Relaxed structures: Fm-3m GdSb(100) on Fd-3m SrPd2(100)

8 cells of GdSb(100) on 5 of SrPd2(100), with [010] along [01-3]; the film is strained by −0.6% and −0.6% in the plane and +0.4% along its normal. The learned potential PET-MAD placed the film on the substrate, for up to three pairs of terminations. DFT then relaxed up to 6 Å on each side of the interface, with the rest of the substrate held and the rest of the film rigid, and the same atoms of each slab alone.

The interface (32 Gd, 60 Pd, 32 Sb and 30 Sr atoms), relaxed in r2SCAN+rVV10:
154
Lattice="5.5391 11.0782 0 -11.0782 5.5391 0 0 0 35.84" pbc="T T F"
Sr -0.002 0.005 6.709
Sr -5.541 5.544 6.709
Sr -0.002 5.544 6.709
Sr -5.541 11.083 6.709
Sr -0.002 11.083 6.709
Pd -4.115 2.771 7.804
Pd -1.429 2.77 7.807
Pd -9.654 8.31 7.804
Pd -6.968 8.309 7.807
Pd -4.115 8.31 7.804
Pd -1.429 8.309 7.807
Pd 1.424 8.31 7.804
Pd 4.11 8.309 7.807
Pd -4.115 13.849 7.804
Pd -1.429 13.848 7.807
Sr -8.311 5.542 8.851
Sr -2.772 5.542 8.851
Sr 2.768 5.542 8.851
Sr -2.772 11.081 8.851
Sr 2.768 11.081 8.851
Pd 0.001 1.378 9.693
Pd -5.537 4.167 9.691
Pd 0.002 4.167 9.691
Pd -5.539 6.917 9.693
Pd 0.001 6.917 9.693
Pd -5.537 9.707 9.691
Pd 0.002 9.707 9.691
Pd -5.539 12.456 9.693
Pd 0.001 12.456 9.693
Pd -5.537 15.246 9.691
Sr -2.77 2.772 10.736
Sr -8.309 8.312 10.736
Sr -2.77 8.312 10.736
Sr 2.769 8.312 10.736
Sr -2.77 13.851 10.736
Pd -9.694 5.541 11.677
Pd -6.922 5.542 11.678
Pd -4.155 5.541 11.677
Pd -1.383 5.542 11.678
Pd 1.384 5.541 11.677
Pd -6.922 11.081 11.678
Pd -4.155 11.08 11.677
Pd -1.383 11.081 11.678
Pd 1.384 11.08 11.677
Pd 4.156 11.081 11.678
Sr -5.525 2.769 12.672
Sr -0.005 2.789 12.678
Sr -5.529 8.336 12.677
Sr -0.006 8.313 12.7
Sr -5.548 13.812 12.665
Pd -8.305 4.16 13.613
Pd -2.752 4.178 13.607
Pd -8.3 6.922 13.601
Pd -2.746 6.926 13.648
Pd -8.296 9.707 13.632
Pd 2.768 9.695 13.642
Pd -2.772 12.448 13.611
Pd 2.747 6.907 13.655
Pd -2.759 9.718 13.657
Pd 2.765 12.441 13.652
Sr -5.55 16.593 14.521
Sr -0.016 5.543 14.647
Sr -5.507 5.583 14.562
Sr -5.533 11.07 14.646
Sr -0.006 11.08 14.637
Pd -4.13 2.812 15.519
Pd -1.404 2.838 15.542
Pd -9.688 8.299 15.504
Pd -4.138 13.844 15.533
Pd -1.392 13.816 15.492
Pd -6.908 8.267 15.561
Pd -4.107 8.309 15.562
Pd -1.396 8.346 15.624
Pd 1.379 8.343 15.585
Pd -6.939 13.799 15.568
Sr -8.356 5.642 16.623
Sr -8.336 10.885 16.7
Sr 2.797 11.027 16.718
Sr -2.76 5.449 16.806
Sr -2.753 11.294 16.78
Pd -0.089 1.245 17.269
Pd -5.68 4.274 17.277
Pd -5.457 9.681 17.445
Pd -5.464 15.145 17.433
Pd 0.03 6.933 17.53
Pd -5.428 6.984 17.536
Pd 0.149 12.625 17.488
Pd 0.016 3.939 17.646
Pd -5.648 12.509 17.572
Pd -0.037 9.788 17.66
Sb -2.267 2.751 19.449
Sb 1.935 4.228 19.692
Sb -3.683 6.795 19.713
Sb 4.452 9.913 19.743
Sb -4.93 11.035 19.692
Sb -1.155 12.378 19.73
Gd -3.852 13.987 19.681
Sb -7.758 5.526 19.764
Gd -6.424 8.299 19.814
Sb 0.632 8.262 19.807
Gd 0.56 1.482 19.866
Gd -5.056 4.004 19.869
Gd -0.845 5.519 19.923
Gd 3.402 6.986 19.916
Gd -2.183 9.455 19.887
Gd 1.652 11.168 20.001
Gd -2.267 2.766 22.83
Sb -3.683 13.845 22.846
Sb 0.508 1.406 22.94
Sb -5.055 4.106 22.942
Gd 1.888 4.167 22.874
Gd -7.808 5.523 22.877
Gd -3.692 6.878 22.871
Sb 3.29 6.942 22.934
Sb -6.434 8.301 22.926
Gd 0.492 8.29 22.897
Sb -2.295 9.648 22.921
Gd 4.664 9.731 22.876
Gd -5.046 11.064 22.851
Gd -0.935 12.436 22.884
Sb -0.897 5.522 22.97
Sb 1.858 11.086 22.979
Gd 0.491 1.374 26.047
Sb -2.28 2.759 25.967
Gd -5.049 4.144 26.047
Sb 1.874 4.144 25.967
Sb -7.819 5.529 25.967
Gd -0.894 5.528 26.047
Sb -3.665 6.914 25.967
Gd 3.26 6.913 26.047
Gd -6.433 8.298 26.047
Sb 0.489 8.299 25.967
Gd -2.279 9.683 26.047
Sb 4.644 9.683 25.967
Sb -5.05 11.068 25.967
Gd 1.875 11.068 26.047
Sb -0.895 12.453 25.967
Gd -3.664 13.837 26.047
Gd -2.283 2.76 28.956
Gd 1.871 4.145 28.956
Gd -7.823 5.529 28.956
Gd -3.668 6.914 28.956
Gd 0.486 8.299 28.956
Gd 4.641 9.684 28.956
Gd -5.053 11.069 28.956
Gd -0.899 12.453 28.956
Sb 0.489 1.375 29.209
Sb -5.051 4.144 29.209
Sb -0.896 5.529 29.209
Sb 3.258 6.914 29.209
Sb -6.435 8.299 29.209
Sb -2.281 9.684 29.209
Sb 1.873 11.068 29.209
Sb -3.666 13.838 29.209

The strained slab of Fm-3m GdSb(100) alone (32 Gd and 32 Sb atoms), relaxed in r2SCAN+rVV10:
64
Lattice="5.5391 11.0782 0 -11.0782 5.5391 0 0 0 23.04" pbc="T T F"
Sb -2.258 2.761 6.749
Sb 1.896 4.145 6.749
Sb -7.797 5.53 6.749
Sb -3.643 6.915 6.749
Sb 0.512 8.3 6.749
Sb 4.666 9.684 6.749
Sb -5.028 11.069 6.749
Sb -0.873 12.454 6.749
Gd 0.512 1.376 6.971
Gd -5.027 4.145 6.971
Gd -0.873 5.53 6.971
Gd 3.281 6.915 6.971
Gd -6.412 8.3 6.971
Gd -2.258 9.684 6.971
Gd 1.897 11.069 6.971
Gd -3.643 13.839 6.971
Gd -2.258 2.76 9.918
Gd 1.896 4.144 9.918
Gd -7.797 5.529 9.918
Gd -3.643 6.914 9.918
Gd 0.512 8.299 9.918
Gd 4.666 9.683 9.918
Gd -5.028 11.069 9.918
Gd -0.873 12.453 9.918
Sb 0.512 1.375 9.996
Sb -5.027 4.145 9.996
Sb -0.873 5.529 9.996
Sb 3.281 6.914 9.996
Sb -6.412 8.299 9.996
Sb -2.258 9.684 9.996
Sb 1.897 11.068 9.996
Sb -3.643 13.838 9.996
Sb -2.258 2.759 13.026
Sb 1.896 4.144 13.026
Sb -7.797 5.529 13.026
Sb -3.643 6.913 13.026
Sb 0.511 8.298 13.026
Sb 4.666 9.683 13.026
Sb -5.028 11.068 13.026
Sb -0.873 12.453 13.026
Gd 0.512 1.374 13.106
Gd -5.027 4.143 13.106
Gd -0.872 5.528 13.106
Gd 3.282 6.913 13.106
Gd -6.411 8.298 13.106
Gd -2.257 9.682 13.106
Gd 1.897 11.067 13.106
Gd -3.642 13.837 13.106
Gd -2.261 2.76 16.014
Gd 1.893 4.144 16.014
Gd -7.801 5.529 16.014
Gd -3.646 6.914 16.014
Gd 0.508 8.299 16.014
Gd 4.662 9.683 16.014
Gd -5.031 11.068 16.014
Gd -0.877 12.453 16.014
Sb 0.51 1.374 16.268
Sb -5.029 4.144 16.268
Sb -0.874 5.529 16.268
Sb 3.28 6.913 16.268
Sb -6.413 8.298 16.268
Sb -2.259 9.683 16.268
Sb 1.895 11.068 16.268
Sb -3.644 13.837 16.268

The interface (32 Gd, 60 Pd, 32 Sb and 30 Sr atoms), relaxed in r2SCAN+rVV10:
154
Lattice="5.5391 11.0782 0 -11.0782 5.5391 0 0 0 35.84" pbc="T T F"
Pd -4.107 2.768 6.522
Pd -9.646 8.307 6.522
Pd -4.107 8.307 6.522
Pd 1.433 8.307 6.522
Pd -4.107 13.846 6.522
Sr -8.317 5.539 6.905
Sr -2.778 5.539 6.905
Sr 2.761 5.539 6.905
Sr -2.778 11.078 6.905
Sr 2.761 11.078 6.905
Pd -0.029 1.389 8.253
Pd -5.565 4.15 8.255
Pd -0.026 4.15 8.255
Pd -5.568 6.928 8.253
Pd -0.029 6.928 8.253
Pd -5.565 9.69 8.255
Pd -0.025 9.69 8.255
Pd -5.568 12.467 8.253
Pd -0.029 12.467 8.253
Pd -5.565 15.229 8.255
Sr -2.733 2.771 9.147
Sr -8.272 8.31 9.147
Sr -2.733 8.31 9.147
Sr 2.806 8.31 9.147
Sr -2.733 13.849 9.147
Pd -9.693 5.54 10.134
Pd -6.955 5.54 10.112
Pd -4.154 5.54 10.134
Pd -1.416 5.54 10.112
Pd 1.385 5.54 10.134
Pd -6.955 11.079 10.112
Pd -4.154 11.079 10.134
Pd -1.416 11.079 10.112
Pd 1.385 11.079 10.134
Pd 4.124 11.079 10.112
Sr -5.527 2.77 11.095
Sr 0.012 2.77 11.095
Sr -5.527 8.309 11.095
Sr 0.012 8.309 11.095
Sr -5.527 13.848 11.095
Pd -2.77 1.385 12.077
Pd -8.309 4.154 12.077
Pd -2.77 4.154 12.077
Pd -8.309 6.924 12.077
Pd -2.77 6.924 12.077
Pd 2.77 6.924 12.077
Pd -8.309 9.694 12.077
Pd -2.77 9.694 12.077
Pd 2.77 9.693 12.077
Pd -2.77 12.463 12.077
Sr -0.006 0.003 13.015
Sr -5.517 5.536 13.019
Sr -5.497 11.073 13.04
Sr -0.012 5.56 13.053
Sr 0.001 11.056 13.086
Pd -4.126 2.755 14.047
Pd -1.371 2.771 14.02
Pd -9.675 8.301 13.997
Pd -6.913 8.335 14.016
Pd 4.144 8.331 13.976
Pd -4.118 13.837 13.982
Pd -1.391 13.782 14.011
Pd -4.154 8.312 14.059
Pd -1.417 8.344 14.102
Pd 1.383 8.317 14.068
Sr -8.298 5.565 14.865
Sr -8.276 11.099 14.917
Sr -2.775 5.538 14.986
Sr 2.829 11.076 14.975
Sr -2.73 11.047 15.115
Pd -5.626 4.139 15.842
Pd -5.549 12.499 15.822
Pd -5.49 15.234 15.85
Pd 0.071 1.354 15.937
Pd 0.065 4.147 15.91
Pd -5.601 6.886 15.954
Pd -0.056 6.923 15.964
Pd -5.542 9.732 15.983
Pd 0.04 12.466 15.975
Pd 0.079 9.701 16.072
Sr -8.319 8.34 16.938
Sr -2.486 2.827 17.037
Sr -2.927 14.021 17.023
Sr -3.139 8.151 17.149
Sr 2.86 8.233 17.063
Pd 1.287 5.547 17.808
Pd 1.66 11.22 17.858
Pd -4.676 5.234 17.982
Pd 4.602 10.857 18
Pd -4.823 11.443 18.07
Sb -5.617 13.901 19.533
Sb -2.741 5.627 19.744
Sb -7.094 4.175 19.819
Sb -1.506 1.579 19.921
Sb -4.144 9.629 19.936
Sb -0.145 11.156 19.851
Gd 0.033 4.284 19.975
Gd -9.838 5.614 19.998
Gd -5.614 6.908 20.042
Sb 1.445 7.091 19.966
Gd -6.958 11.073 19.969
Gd -4.348 2.854 20.102
Sb -8.351 8.311 20.061
Gd -1.31 8.372 20.244
Gd 2.716 9.887 20.185
Gd -2.886 12.432 20.206
Gd -5.606 13.898 23.044
Gd -1.455 1.454 23.085
Sb -4.236 2.84 23.122
Gd -7.013 4.218 23.062
Sb -0.065 4.215 23.089
Sb -9.782 5.588 23.087
Gd -2.838 5.586 23.052
Sb -5.602 6.961 23.117
Gd 1.358 6.954 23.1
Gd -8.377 8.362 23.121
Gd -4.219 9.728 23.097
Sb -6.96 11.126 23.079
Gd -0.048 11.139 23.092
Sb -1.425 8.35 23.182
Sb 2.72 9.752 23.183
Sb -2.845 12.509 23.176
Sb -1.449 1.435 26.171
Sb -6.988 4.204 26.171
Sb -2.834 5.589 26.171
Sb 1.321 6.974 26.171
Sb -8.373 8.359 26.171
Sb -4.219 9.743 26.171
Sb -0.064 11.128 26.171
Sb -5.603 13.898 26.171
Gd -4.218 2.819 26.251
Gd -0.063 4.204 26.251
Gd -9.757 5.589 26.251
Gd -5.602 6.973 26.251
Gd -1.448 8.358 26.251
Gd 2.706 9.743 26.251
Gd -6.987 11.128 26.251
Gd -2.833 12.512 26.251
Gd -1.453 1.435 29.159
Gd -6.992 4.205 29.159
Gd -2.837 5.59 29.159
Gd 1.317 6.974 29.159
Gd -8.376 8.359 29.159
Gd -4.222 9.744 29.159
Gd -0.068 11.129 29.159
Gd -5.607 13.898 29.159
Sb -4.22 2.82 29.413
Sb -0.065 4.204 29.413
Sb -9.759 5.589 29.413
Sb -5.604 6.974 29.413
Sb -1.45 8.359 29.413
Sb 2.704 9.744 29.413
Sb -6.989 11.128 29.413
Sb -2.835 12.513 29.413

The interface (32 Gd, 60 Pd, 32 Sb and 30 Sr atoms), relaxed in r2SCAN+rVV10:
154
Lattice="5.5391 11.0782 0 -11.0782 5.5391 0 0 0 35.84" pbc="T T F"
Pd -4.143 2.767 6.807
Pd -1.393 2.767 6.811
Pd -9.682 8.307 6.807
Pd -6.932 8.306 6.811
Pd -4.143 8.307 6.807
Pd -1.393 8.306 6.811
Pd 1.396 8.307 6.807
Pd 4.146 8.306 6.811
Pd -4.143 13.846 6.807
Pd -1.393 13.845 6.811
Sr -8.304 5.54 7.153
Sr -2.765 5.54 7.153
Sr -8.304 11.079 7.153
Sr -2.765 11.079 7.153
Sr 2.774 11.079 7.153
Pd 0.002 1.371 8.655
Pd -5.536 4.17 8.653
Pd 0.003 4.17 8.653
Pd -5.537 6.911 8.655
Pd 0.003 6.911 8.655
Pd -5.536 9.71 8.653
Pd 0.003 9.71 8.653
Pd -5.537 12.45 8.655
Pd 0.002 12.45 8.655
Pd -5.536 15.249 8.653
Sr -2.77 2.772 9.504
Sr -8.309 8.311 9.504
Sr -2.77 8.311 9.504
Sr 2.769 8.311 9.504
Sr -2.77 13.85 9.504
Pd -9.673 5.54 10.519
Pd -6.94 5.54 10.519
Pd -4.134 5.54 10.519
Pd -1.401 5.54 10.519
Pd 1.405 5.54 10.519
Pd -6.94 11.079 10.519
Pd -4.134 11.079 10.519
Pd -1.401 11.079 10.519
Pd 1.405 11.079 10.519
Pd 4.138 11.079 10.519
Sr -5.539 2.77 11.477
Sr 0 2.77 11.477
Sr -5.539 8.309 11.477
Sr 0 8.309 11.477
Sr -5.539 13.848 11.477
Pd 2.777 6.935 12.428
Pd -8.289 9.675 12.447
Pd -8.29 4.167 12.502
Pd -2.817 4.164 12.495
Pd -8.294 6.917 12.496
Pd -2.79 6.934 12.502
Pd -2.74 9.693 12.51
Pd 2.768 9.707 12.475
Pd -2.725 12.464 12.5
Pd 2.759 12.464 12.491
Sr -0.045 5.529 13.389
Sr -11.054 5.55 13.404
Sr -5.57 5.554 13.447
Sr -5.464 11.073 13.381
Sr 0.025 11.078 13.439
Pd -1.387 2.784 14.382
Pd 1.364 2.785 14.391
Pd -6.876 8.306 14.445
Pd 1.372 8.281 14.378
Pd -6.874 13.84 14.356
Pd -4.146 13.857 14.388
Pd -4.205 2.743 14.465
Pd -4.143 8.343 14.498
Pd -1.347 8.285 14.468
Pd -1.355 13.89 14.486
Sr -8.279 11.088 15.063
Sr -2.793 5.568 15.306
Sr 2.812 11.043 15.312
Sr -2.739 11.076 15.334
Sr -8.323 5.617 15.405
Pd -0.026 1.375 16.38
Pd -0.063 4.18 16.364
Pd -5.465 12.456 16.364
Pd -5.549 15.284 16.352
Pd 0.093 6.903 16.505
Pd -5.526 9.738 16.511
Pd 0.173 9.717 16.478
Pd -5.543 4.174 16.586
Pd -5.573 6.981 16.605
Pd -0.045 12.436 16.618
Sr -2.809 2.794 17.011
Sr 2.832 8.147 16.994
Sr -2.795 13.824 17.034
Sr -2.568 8.327 17.117
Sr -8.354 8.575 17.058
Sb -4.265 5.639 18.76
Sb -1.799 11.191 19.078
Gd 5.364 11.162 19.152
Sb -5.86 9.691 19.298
Sb -0.258 7.169 19.358
Gd -5.694 2.86 19.539
Gd 1.017 9.983 19.615
Sb 1.182 2.825 19.735
Gd -4.644 12.501 19.67
Sb -3.009 15.295 19.718
Sb -2.906 1.516 19.776
Gd -1.453 4.364 19.78
Gd -7.03 6.859 19.797
Sb 3.817 8.501 19.831
Gd 2.461 5.662 19.863
Gd -3.121 8.437 20.089
Sb -5.778 2.892 22.699
Gd -0.239 7.075 22.743
Gd -5.815 9.805 22.747
Sb 1.097 9.847 22.739
Gd -1.646 11.236 22.738
Sb 5.299 11.193 22.72
Sb -4.429 12.56 22.743
Gd -2.997 1.499 22.809
Gd 1.145 2.842 22.806
Sb -1.614 4.3 22.788
Gd -4.39 5.629 22.816
Sb 2.511 5.659 22.837
Sb -7.139 7.011 22.803
Gd 3.896 8.473 22.838
Gd -3.042 15.339 22.789
Sb -3.023 8.435 22.936
Sb 1.133 2.888 25.853
Gd -1.636 4.272 25.933
Sb -4.407 5.657 25.853
Gd 2.518 5.657 25.933
Gd -7.175 7.042 25.933
Sb -0.252 7.042 25.853
Gd -3.021 8.427 25.933
Sb 3.902 8.427 25.853
Sb -5.791 9.812 25.853
Gd 1.134 9.811 25.933
Sb -1.637 11.197 25.853
Gd 5.288 11.196 25.933
Gd -4.406 12.581 25.933
Sb 2.517 12.581 25.853
Gd -0.251 13.966 25.933
Sb -3.022 15.351 25.853
Gd 1.129 2.889 28.841
Gd -4.41 5.658 28.841
Gd -0.256 7.043 28.841
Gd 3.899 8.428 28.841
Gd -5.795 9.812 28.841
Gd -1.64 11.197 28.841
Gd 2.514 12.582 28.841
Gd -3.025 15.352 28.841
Sb -1.638 4.273 29.095
Sb 2.516 5.658 29.095
Sb -7.177 7.042 29.095
Sb -3.023 8.427 29.095
Sb 1.132 9.812 29.095
Sb 5.286 11.197 29.095
Sb -4.408 12.582 29.095
Sb -0.253 13.966 29.095
